Relaxed point defects in ZnGeCs2S4 (C2)

Each is one defect in a periodic cell, named by the atoms that it adds and removes. Nearby atoms may have rearranged, and its site needn't be the most stable one. Unless it was free, the lattice is the bulk crystal's, which may come from another functional.

Zn in place of one S atom (Cs12Ge6S23Zn7, charge -2), relaxed in r2SCAN:
48
Lattice="0 -12.3004 0 0.9467 -6.1502 -10.9482 11.2093 -6.1502 0.0243" pbc="T T T"
Cs 4.68 -20.128 -10.925
Zn 8.461 -18.511 -10.921
Cs 12.079 -20.272 -10.755
Cs 8.45 -14.026 -10.802
S 10.306 -11.087 -10.181
S 3.199 -10.812 -10.141
S 6.724 -17.216 -10.022
S 5.368 -13.51 -9.108
S 1.602 -7.304 -9.109
S 8.999 -19.612 -8.907
Cs 3.66 -16.651 -8.482
Ge 3.25 -12.554 -8.498
Cs 11.325 -16.604 -8.259
Ge 7.285 -18.383 -8.213
Ge 11.287 -11.898 -8.188
Cs 7.154 -10.624 -8.223
S 5.629 -7.382 -7.482
S 9.677 -13.269 -7.261
S 1.41 -14.618 -6.772
S 3.747 -11.427 -6.494
S 7.758 -17.137 -6.435
Zn 0.53 -4.257 -6.103
Cs 6.063 -14.026 -5.577
Zn 2.207 -12.863 -5.526
Cs 2.094 -8.022 -5.465
Zn 6.007 -6.15 -5.524
Cs 9.46 -20.147 -5.283
Zn 10.108 -12.006 -5.304
S 0.514 -11.289 -4.647
S 4.199 -4.968 -4.626
S 7.975 -11.108 -4.469
S 6.521 -7.364 -3.575
S 10.344 -13.497 -3.376
S 2.908 -13.534 -3.336
Ge 1.148 -12.304 -2.784
Cs 4.854 -10.546 -2.827
Ge 4.851 -6.106 -2.808
Cs 8.718 -16.664 -2.705
Ge 8.637 -12.266 -2.706
Cs 1.22 -4.357 -2.488
S 3.238 -7.378 -1.993
S 10.702 -7.418 -1.965
S 6.984 -13.545 -1.923
S 1.645 -10.955 -1.083
S 5.538 -4.86 -1.116
S 9.196 -11.033 -0.919
Zn 11.166 -6.165 -0.022
Zn 3.83 -6.116 -0.019

Zn in place of one S atom (Cs12Ge6S23Zn7, charge +1, atomic moments summing to 0.5 μB), loosely relaxed in r2SCAN:
48
Lattice="0 -12.3004 0 0.9467 -6.1502 -10.9482 11.2093 -6.1502 0.0243" pbc="T T T"
Cs 4.577 -20.258 -10.866
Zn 8.573 -18.56 -10.868
Zn 0.982 -18.429 -10.942
S 10.383 -10.995 -10.156
S 6.811 -17.282 -10.014
S 2.839 -11.252 -9.949
S 5.279 -13.561 -9
S 1.59 -7.129 -8.908
S 9.072 -19.641 -8.836
Cs 3.861 -16.75 -8.417
Cs 7.246 -10.525 -8.323
Ge 7.329 -18.425 -8.172
Ge 3.524 -12.458 -8.225
Ge 11.201 -11.823 -8.214
Cs 11.027 -16.616 -8.104
S 9.551 -13.231 -7.507
S 5.673 -7.427 -7.444
S 1.842 -13.903 -7.349
Zn 0.598 -15.903 -6.913
S 7.708 -17.119 -6.406
S 3.977 -11.278 -6.41
Cs 2.409 -8.122 -5.482
Zn 5.99 -6.164 -5.489
Zn 2.271 -12.559 -5.437
Zn 9.505 -12.562 -5.422
Cs 5.866 -14.176 -5.303
Cs 9.426 -20.05 -5.155
S 0.545 -11.228 -4.564
S 4.139 -5.015 -4.612
S 8.051 -11.082 -4.469
S 10.412 -13.444 -3.539
S 6.477 -7.329 -3.493
S 2.866 -13.579 -3.423
Ge 4.763 -6.117 -2.77
Cs 8.655 -16.691 -2.686
Ge 1.172 -12.314 -2.718
Ge 8.721 -12.237 -2.663
Cs 4.944 -10.589 -2.622
Cs 1.218 -4.367 -2.588
S 3.176 -7.445 -1.966
S 7.118 -13.566 -1.903
S 10.75 -7.424 -1.86
S 1.765 -11.03 -1.01
S 5.313 -4.862 -1.017
S 9.306 -11.053 -0.893
Cs 11.213 -14.127 -0.06
Cs 7.517 -7.885 -0.012
Zn 3.704 -6.256 -0.012

Zn in place of one S atom (Cs12Ge6S23Zn7, charge -1, atomic moments summing to 0.6 μB), relaxed in r2SCAN:
48
Lattice="0 -12.3004 0 0.9467 -6.1502 -10.9482 11.2093 -6.1502 0.0243" pbc="T T T"
Cs 4.673 -20.207 -10.907
Cs 8.402 -14.044 -10.881
Cs 0.937 -14.043 -10.83
S 6.718 -17.269 -10.076
S 10.338 -11.059 -10.065
S 3.115 -10.913 -10.118
S 5.406 -13.479 -9.091
S 1.565 -7.252 -9.001
S 8.99 -19.635 -8.926
Cs 3.723 -16.596 -8.465
Ge 3.291 -12.597 -8.455
Ge 7.273 -18.4 -8.245
Cs 11.234 -16.676 -8.179
Ge 11.16 -12.024 -8.161
Cs 7.124 -10.591 -8.203
S 5.618 -7.385 -7.486
S 9.566 -13.378 -7.294
S 1.359 -14.616 -6.717
S 7.721 -17.105 -6.494
S 3.76 -11.439 -6.474
Zn 11.699 -10.434 -6.291
Zn 5.992 -18.425 -5.546
Cs 6.041 -14.037 -5.522
Zn 2.211 -12.835 -5.475
Cs 2.297 -8.127 -5.481
Zn 10.004 -12.116 -5.386
Cs 9.438 -20.07 -5.287
S 0.531 -11.274 -4.604
S 4.172 -4.965 -4.644
S 8.074 -11.028 -4.495
S 6.513 -7.329 -3.588
S 10.43 -13.407 -3.437
S 2.918 -13.516 -3.31
Cs 4.889 -10.553 -2.773
Ge 4.835 -6.087 -2.817
Cs 8.712 -16.64 -2.719
Ge 1.159 -12.292 -2.737
Ge 8.697 -12.217 -2.72
Cs 1.255 -4.327 -2.527
S 7.062 -13.533 -1.983
S 3.243 -7.378 -1.993
S 10.704 -7.395 -1.914
S 5.487 -4.819 -1.124
S 1.645 -10.948 -1.033
S 9.229 -11.019 -0.919
Zn 7.549 -12.374 0.001
Zn 3.823 -6.126 -0.017
Zn 11.179 -6.144 0.013

Zn in place of one Cs atom (Cs11Ge6S24Zn7, charge +1), loosely relaxed in r2SCAN:
48
Lattice="0 -12.3004 0 0.9467 -6.1502 -10.9482 11.2093 -6.1502 0.0243" pbc="T T T"
Zn 1.097 -18.358 -10.853
Cs 8.758 -14.148 -10.799
S 2.776 -10.9 -10.215
S 10.541 -23.213 -9.958
S 6.749 -17.196 -9.896
S 9.058 -19.79 -9.21
S 4.689 -13.509 -8.993
S 1.55 -7.208 -8.884
Ge 3.184 -12.003 -8.373
Cs 7.244 -10.612 -8.257
Ge 7.51 -18.436 -8.249
Ge 11.042 -12.132 -8.166
Cs 3.532 -16.715 -8.012
Zn 10.475 -18.54 -7.834
S 1.349 -13.199 -7.567
S 9.359 -13.412 -7.465
S 5.876 -7.351 -7.373
S 8.789 -17.466 -6.698
S 3.825 -10.942 -6.549
S 11.524 -10.935 -6.337
Cs 6.007 -13.87 -5.58
Zn 2.135 -12.177 -5.495
Zn 9.734 -12.236 -5.507
Cs 1.84 -8.087 -5.542
Zn 6.145 -6.491 -5.323
Cs 9.831 -8.162 -4.905
S 7.906 -11.054 -4.604
S 4.838 -17.095 -4.482
S 0.409 -11.097 -4.391
S 2.813 -13.482 -3.668
S 10.172 -13.508 -3.578
S 6.746 -7.407 -3.321
Cs 1.251 -4.388 -2.857
Ge 8.536 -12.226 -2.812
Cs 4.858 -10.433 -2.788
Ge 1.205 -12.273 -2.682
Cs 8.605 -16.586 -2.579
Ge 5.083 -6.059 -2.64
S 3.275 -7.225 -2.122
S 6.841 -13.418 -1.993
S 10.899 -7.436 -1.719
S 9.231 -11.021 -1.084
S 1.902 -11.032 -0.968
S 5.538 -4.973 -0.766
Cs 0.155 -7.911 -0.239
Zn 7.493 -12.189 -0.113
Cs 3.727 -14.038 -0.05
Zn 3.608 -6.126 -0.048

Zn in place of one Cs atom (Cs11Ge6S24Zn7, charge +2, atomic moments summing to 0.6 μB), relaxed in r2SCAN:
48
Lattice="0 -12.3004 0 0.9467 -6.1502 -10.9482 11.2093 -6.1502 0.0243" pbc="T T T"
Zn 1 -18.381 -10.882
Cs 8.656 -14.15 -10.821
S 2.82 -10.88 -10.153
S 10.509 -23.181 -9.973
S 6.787 -17.178 -9.925
S 9.133 -19.729 -9.246
S 4.762 -13.459 -8.921
S 1.536 -7.173 -8.897
Ge 7.598 -18.375 -8.258
Ge 3.225 -11.98 -8.307
Cs 7.228 -10.595 -8.274
Ge 11.064 -12.02 -8.168
Cs 3.615 -16.694 -8.087
Zn 10.539 -18.479 -7.845
S 9.478 -13.428 -7.48
S 1.392 -13.179 -7.533
S 5.97 -7.327 -7.414
S 8.891 -17.375 -6.747
S 3.835 -10.905 -6.479
S 11.576 -10.895 -6.333
Cs 5.835 -13.922 -5.451
Zn 9.847 -12.28 -5.495
Zn 2.124 -12.151 -5.474
Cs 1.919 -8.052 -5.489
Zn 5.97 -6.562 -5.332
Cs 9.724 -8.15 -4.942
S 7.93 -11.169 -4.699
S 4.646 -4.908 -4.483
S 0.413 -11.054 -4.354
S 2.752 -13.507 -3.655
S 10.243 -13.513 -3.562
S 6.658 -7.456 -3.358
Ge 8.555 -12.264 -2.852
Cs 4.85 -10.486 -2.77
Cs 1.253 -4.398 -2.797
Cs 8.545 -16.616 -2.663
Ge 1.163 -12.293 -2.68
Ge 5.009 -6.119 -2.626
S 6.88 -13.445 -2.001
S 3.231 -7.289 -2.02
S 10.799 -7.413 -1.747
S 9.202 -10.958 -1.186
S 1.869 -11.11 -0.917
S 5.542 -5.005 -0.795
Cs 0.154 -7.884 -0.205
Cs 3.836 -14.078 -0.112
Zn 7.517 -12.164 -0.141
Zn 3.628 -6.135 0.003

Zn in place of one Ge atom (Cs12Ge5S24Zn7, charge -2), relaxed in r2SCAN:
48
Lattice="0 -12.3004 0 0.9467 -6.1502 -10.9482 11.2093 -6.1502 0.0243" pbc="T T T"
Cs 12.083 -20.273 -10.912
Cs 4.486 -20.239 -10.83
Cs 8.572 -13.987 -10.806
Zn 12.121 -12.311 -10.833
S 10.397 -10.973 -10.137
S 2.895 -11.134 -10.037
S 6.655 -17.217 -9.94
S 8.944 -19.65 -8.969
S 5.137 -13.576 -8.997
S 1.553 -7.404 -9.042
Cs 7.453 -10.594 -8.261
Ge 7.265 -18.429 -8.175
Cs 10.983 -16.528 -8.192
Ge 3.497 -12.278 -8.229
Zn 10.984 -12.218 -8.192
Cs 3.302 -16.741 -8.148
S 9.205 -13.553 -7.366
S 1.811 -13.49 -7.437
S 5.62 -7.421 -7.411
S 4.113 -11.072 -6.463
S 7.873 -17.292 -6.363
S 11.571 -10.975 -6.243
Cs 6.276 -14.091 -5.574
Cs 2.191 -7.838 -5.604
Cs 9.889 -20.275 -5.467
Zn 2.374 -12.327 -5.467
Zn 9.848 -12.316 -5.547
Zn 6.116 -6.246 -5.437
S 0.624 -11.062 -4.525
S 8.046 -11.037 -4.482
S 4.385 -4.925 -4.528
S 2.878 -13.506 -3.503
S 10.269 -13.541 -3.467
S 6.596 -7.387 -3.436
Cs 1.139 -4.401 -2.867
Ge 1.191 -12.26 -2.721
Ge 8.623 -12.261 -2.734
Cs 4.903 -10.541 -2.728
Ge 4.906 -6.123 -2.728
Cs 8.671 -16.699 -2.594
S 6.929 -13.499 -1.953
S 3.21 -7.38 -2.025
S 10.752 -7.388 -1.966
S 1.771 -11.041 -0.971
S 9.194 -11.065 -0.929
S 5.433 -4.93 -0.926
Zn 7.441 -12.328 0.012
Zn 3.698 -6.246 -0.02

Zn in place of one Ge atom (Cs12Ge5S24Zn7, charge -1, atomic moments summing to 0.7 μB), relaxed in r2SCAN:
48
Lattice="0 -12.3004 0 0.9467 -6.1502 -10.9482 11.2093 -6.1502 0.0243" pbc="T T T"
Cs 12.077 -20.283 -10.905
Cs 4.561 -20.23 -10.87
Cs 8.484 -14.031 -10.866
Zn 12.139 -12.33 -10.889
S 10.361 -11.072 -10.128
S 2.879 -11.12 -10.023
S 6.669 -17.214 -9.939
S 8.957 -19.655 -8.971
S 5.124 -13.571 -9
S 1.587 -7.349 -9.037
Cs 7.35 -10.564 -8.274
Ge 7.284 -18.422 -8.175
Cs 10.991 -16.539 -8.195
Ge 3.478 -12.287 -8.225
Zn 11.009 -12.228 -8.215
Cs 3.411 -16.724 -8.14
S 1.798 -13.511 -7.426
S 9.205 -13.476 -7.381
S 5.64 -7.406 -7.403
S 4.097 -11.079 -6.463
S 7.888 -17.26 -6.374
S 11.588 -11.089 -6.268
Cs 2.279 -7.889 -5.552
Cs 9.883 -20.279 -5.474
Cs 6.203 -14.073 -5.529
Zn 2.361 -12.33 -5.466
Zn 9.813 -12.329 -5.485
Zn 6.124 -6.219 -5.436
S 0.611 -11.058 -4.528
S 8.054 -11.035 -4.486
S 4.385 -4.914 -4.525
S 2.87 -13.502 -3.497
S 10.269 -13.536 -3.466
S 6.596 -7.377 -3.445
Cs 1.156 -4.403 -2.823
Ge 1.184 -12.254 -2.733
Ge 8.624 -12.248 -2.718
Cs 4.901 -10.534 -2.728
Ge 4.905 -6.117 -2.728
Cs 8.652 -16.698 -2.632
S 6.937 -13.492 -1.951
S 3.211 -7.376 -2.019
S 10.748 -7.39 -1.967
S 1.751 -11.043 -0.962
S 9.206 -11.055 -0.925
S 5.427 -4.923 -0.925
Zn 7.453 -12.323 0.017
Zn 3.689 -6.232 -0.02

Ge in place of one S atom (Cs12Ge7S23Zn6, charge -2), loosely relaxed in r2SCAN:
48
Lattice="0 -12.3004 0 0.9467 -6.1502 -10.9482 11.2093 -6.1502 0.0243" pbc="T T T"
Cs 4.534 -20.266 -10.879
Cs 12.035 -20.309 -10.864
Zn 8.39 -18.522 -10.921
Cs 8.492 -14.08 -10.829
S 10.344 -11.156 -10.18
S 2.929 -11.108 -10.053
S 6.638 -17.239 -9.981
S 1.434 -7.427 -9.088
S 5.234 -13.506 -8.984
S 8.941 -19.626 -8.915
Cs 3.484 -16.717 -8.321
Ge 7.233 -18.409 -8.183
Cs 11.01 -16.625 -8.179
Ge 3.542 -12.25 -8.232
Cs 7.504 -10.56 -8.153
Ge 11.066 -12.079 -8.074
S 1.891 -13.527 -7.486
S 9.373 -13.516 -7.43
S 5.601 -7.406 -7.405
S 7.79 -17.203 -6.399
S 4.114 -11.046 -6.447
Ge 11.715 -10.643 -6.318
Cs 6.258 -14.053 -5.565
Cs 2.229 -7.852 -5.551
Zn 2.385 -12.38 -5.506
Zn 9.981 -12.106 -5.476
Zn 6.058 -6.19 -5.44
Cs 9.601 -20.201 -5.348
S 0.616 -11.108 -4.578
S 4.343 -4.907 -4.493
S 7.907 -11.123 -4.439
S 2.902 -13.525 -3.516
S 6.591 -7.371 -3.465
S 10.206 -13.609 -3.449
Ge 1.196 -12.295 -2.782
Cs 1.138 -4.459 -2.812
Ge 8.568 -12.334 -2.725
Cs 4.885 -10.552 -2.727
Ge 4.913 -6.11 -2.715
Cs 8.654 -16.717 -2.635
S 3.25 -7.401 -1.981
S 10.762 -7.443 -2.028
S 6.895 -13.581 -1.896
S 1.731 -11.08 -1.003
S 9.168 -11.109 -0.934
S 5.479 -4.921 -0.921
Zn 3.742 -6.222 -0.009
Zn 11.166 -6.248 -0.006

Ge in place of one S atom (Cs12Ge7S23Zn6, charge -1, atomic moments summing to 0.4 μB), relaxed in r2SCAN:
48
Lattice="0 -12.3004 0 0.9467 -6.1502 -10.9482 11.2093 -6.1502 0.0243" pbc="T T T"
Cs 4.581 -20.25 -10.904
Cs 12.063 -20.282 -10.894
Zn 8.406 -18.531 -10.929
Cs 8.45 -14.088 -10.856
S 10.335 -11.141 -10.118
S 6.668 -17.247 -9.985
S 2.918 -11.096 -10.035
S 5.231 -13.483 -8.986
S 1.44 -7.401 -9.043
S 8.943 -19.661 -8.929
Cs 3.574 -16.683 -8.345
Ge 7.249 -18.426 -8.189
Cs 10.993 -16.646 -8.176
Ge 3.532 -12.246 -8.226
Ge 11.042 -12.142 -8.153
Cs 7.359 -10.566 -8.179
S 1.892 -13.535 -7.481
S 9.363 -13.493 -7.417
S 5.596 -7.406 -7.427
S 7.794 -17.214 -6.406
S 4.091 -11.046 -6.436
Ge 11.756 -10.704 -6.326
Cs 6.215 -14.064 -5.533
Zn 2.372 -12.388 -5.495
Cs 2.251 -7.919 -5.505
Zn 6.051 -6.196 -5.46
Zn 9.966 -12.15 -5.442
Cs 9.64 -20.192 -5.335
S 0.598 -11.12 -4.565
S 7.964 -11.106 -4.477
S 4.312 -4.93 -4.522
S 10.249 -13.577 -3.465
S 2.882 -13.53 -3.505
S 6.581 -7.365 -3.478
Ge 1.188 -12.292 -2.765
Ge 8.595 -12.309 -2.733
Cs 4.907 -10.559 -2.725
Ge 4.897 -6.113 -2.733
Cs 1.149 -4.429 -2.705
Cs 8.656 -16.703 -2.648
S 3.24 -7.4 -1.982
S 10.742 -7.421 -1.992
S 6.928 -13.567 -1.927
S 1.72 -11.067 -0.987
S 5.455 -4.907 -0.951
S 9.178 -11.097 -0.939
Zn 3.728 -6.207 -0.017
Zn 11.178 -6.222 0.003

Ge in place of one Cs atom (Cs11Ge7S24Zn6, charge +1), loosely relaxed in r2SCAN:
48
Lattice="0 -12.3004 0 0.9467 -6.1502 -10.9482 11.2093 -6.1502 0.0243" pbc="T T T"
Cs 4.643 -20.266 -10.865
Zn 8.574 -18.299 -10.914
Cs 8.598 -14.158 -10.908
Zn 1.015 -6.251 -10.914
S 2.479 -11.162 -10.073
S 10.462 -11.068 -10.032
S 6.84 -17.124 -9.884
S 4.837 -13.568 -9.002
S 1.42 -7.399 -8.934
S 9.472 -19.256 -8.849
Ge 11.336 -17.611 -8.516
Ge 3.316 -12.158 -8.275
Cs 7.339 -10.615 -8.302
Cs 3.516 -16.85 -8.151
Ge 10.958 -12.257 -8.198
Ge 7.548 -18.179 -8.078
S 9.243 -13.46 -7.465
S 1.414 -13.207 -7.521
S 6.071 -7.402 -7.429
S 3.987 -10.979 -6.541
S 11.493 -11.022 -6.411
S 7.961 -17.072 -6.232
Zn 9.728 -12.316 -5.493
Cs 2.159 -7.954 -5.516
Zn 6.224 -18.472 -5.416
Cs 6.11 -14.047 -5.411
Zn 2.251 -12.062 -5.423
Cs 9.713 -20.246 -5.258
S 4.379 -4.958 -4.577
S 7.993 -11.068 -4.487
S 0.567 -10.926 -4.36
S 2.819 -13.489 -3.673
S 10.234 -13.565 -3.559
S 6.569 -7.365 -3.414
Cs 1.167 -4.385 -2.897
Ge 1.204 -12.272 -2.702
Ge 8.659 -12.25 -2.717
Cs 4.91 -10.513 -2.695
Ge 4.838 -6.14 -2.75
Cs 8.586 -16.703 -2.628
S 3.122 -7.414 -2.077
S 10.772 -7.41 -1.918
S 7.023 -13.476 -1.783
S 9.356 -10.998 -1.009
S 1.889 -11.194 -0.876
S 5.236 -4.961 -0.884
Cs 0.06 -8.197 -0.345
Zn 3.515 -6.324 -0.08

Ge in place of one Zn atom (Cs12Ge7S24Zn5, charge +2), loosely relaxed in r2SCAN:
48
Lattice="0 -12.3004 0 0.9467 -6.1502 -10.9482 11.2093 -6.1502 0.0243" pbc="T T T"
Cs 8.168 -14.179 -10.897
Zn 4.7 -12.332 -10.902
S 10.516 -11.082 -10.064
S 6.622 -17.269 -10.033
S 2.97 -11.016 -9.964
S 1.482 -7.314 -9.149
S 8.857 -19.73 -9.027
S 5.172 -13.484 -8.905
Cs 10.923 -16.764 -8.264
Ge 7.209 -18.442 -8.235
Ge 3.481 -12.239 -8.177
Ge 10.994 -12.26 -8.145
Cs 7.117 -10.529 -8.102
Cs 3.672 -16.6 -8.034
S 9.36 -13.531 -7.489
S 1.803 -13.511 -7.428
S 5.539 -7.374 -7.43
S 7.796 -17.215 -6.471
S 4.025 -11.065 -6.356
S 11.64 -11.087 -6.441
Cs 9.74 -20.245 -5.564
Cs 6.081 -14.066 -5.465
Zn 2.302 -12.362 -5.472
Zn 9.854 -12.364 -5.459
Zn 6.08 -6.198 -5.467
Cs 2.421 -7.943 -5.368
S 8.138 -11.061 -4.569
S 0.52 -11.084 -4.483
S 4.364 -4.92 -4.456
S 10.357 -13.515 -3.503
S 6.621 -7.379 -3.506
S 2.789 -13.539 -3.444
Cs 8.485 -16.599 -2.901
Ge 1.163 -12.26 -2.781
Ge 8.679 -12.241 -2.751
Cs 5.042 -10.529 -2.832
Ge 4.952 -6.149 -2.694
Cs 1.234 -4.466 -2.666
S 6.987 -13.483 -2.023
S 3.299 -7.428 -1.902
S 10.668 -7.313 -1.791
S 9.195 -11.023 -0.965
S 1.653 -11.088 -0.861
S 5.537 -4.969 -0.898
Cs 3.991 -14.177 -0.034
Ge 0.001 -12.3 -0.008
Zn 7.46 -12.332 -0.026
Cs 0.005 -7.776 -0.003

Ge in place of one Zn atom (Cs12Ge7S24Zn5, charge +1, atomic moments summing to 0.6 μB), relaxed in r2SCAN:
48
Lattice="0 -12.3004 0 0.9467 -6.1502 -10.9482 11.2093 -6.1502 0.0243" pbc="T T T"
Cs 8.252 -14.136 -10.892
Zn 4.71 -12.333 -10.919
S 6.624 -17.247 -10.015
S 10.492 -11.074 -9.961
S 2.976 -11.026 -9.993
S 8.87 -19.704 -9.008
S 5.185 -13.504 -8.936
S 1.526 -7.364 -8.886
Ge 7.215 -18.429 -8.222
Cs 10.95 -16.725 -8.227
Ge 3.503 -12.243 -8.207
Cs 3.601 -16.637 -8.074
Ge 11.015 -12.273 -8.109
Cs 7.181 -10.536 -8.131
S 1.82 -13.506 -7.469
S 9.34 -13.52 -7.422
S 5.551 -7.376 -7.433
S 7.801 -17.215 -6.451
S 4.062 -11.064 -6.401
S 11.604 -11.068 -6.373
Cs 9.781 -20.245 -5.554
Cs 6.082 -14.065 -5.466
Zn 2.316 -12.348 -5.503
Zn 6.082 -6.202 -5.466
Zn 9.842 -12.35 -5.424
Cs 2.391 -7.939 -5.379
S 0.56 -11.057 -4.554
S 8.104 -11.057 -4.525
S 4.365 -4.912 -4.477
S 2.803 -13.529 -3.509
S 10.337 -13.512 -3.461
S 6.605 -7.383 -3.501
Cs 8.552 -16.636 -2.861
Ge 1.142 -12.263 -2.819
Cs 4.972 -10.537 -2.804
Ge 8.657 -12.243 -2.722
Ge 4.944 -6.132 -2.708
Cs 1.203 -4.424 -2.705
S 6.969 -13.496 -1.996
S 10.622 -7.347 -2.047
S 3.283 -7.4 -1.925
S 1.68 -11.071 -0.967
S 9.191 -11.032 -0.934
S 5.536 -4.95 -0.915
Cs 3.91 -14.134 -0.04
Zn 7.449 -12.331 -0.01
Cs 0.004 -7.837 -0.004
Ge 0.006 -0.119 -0.004
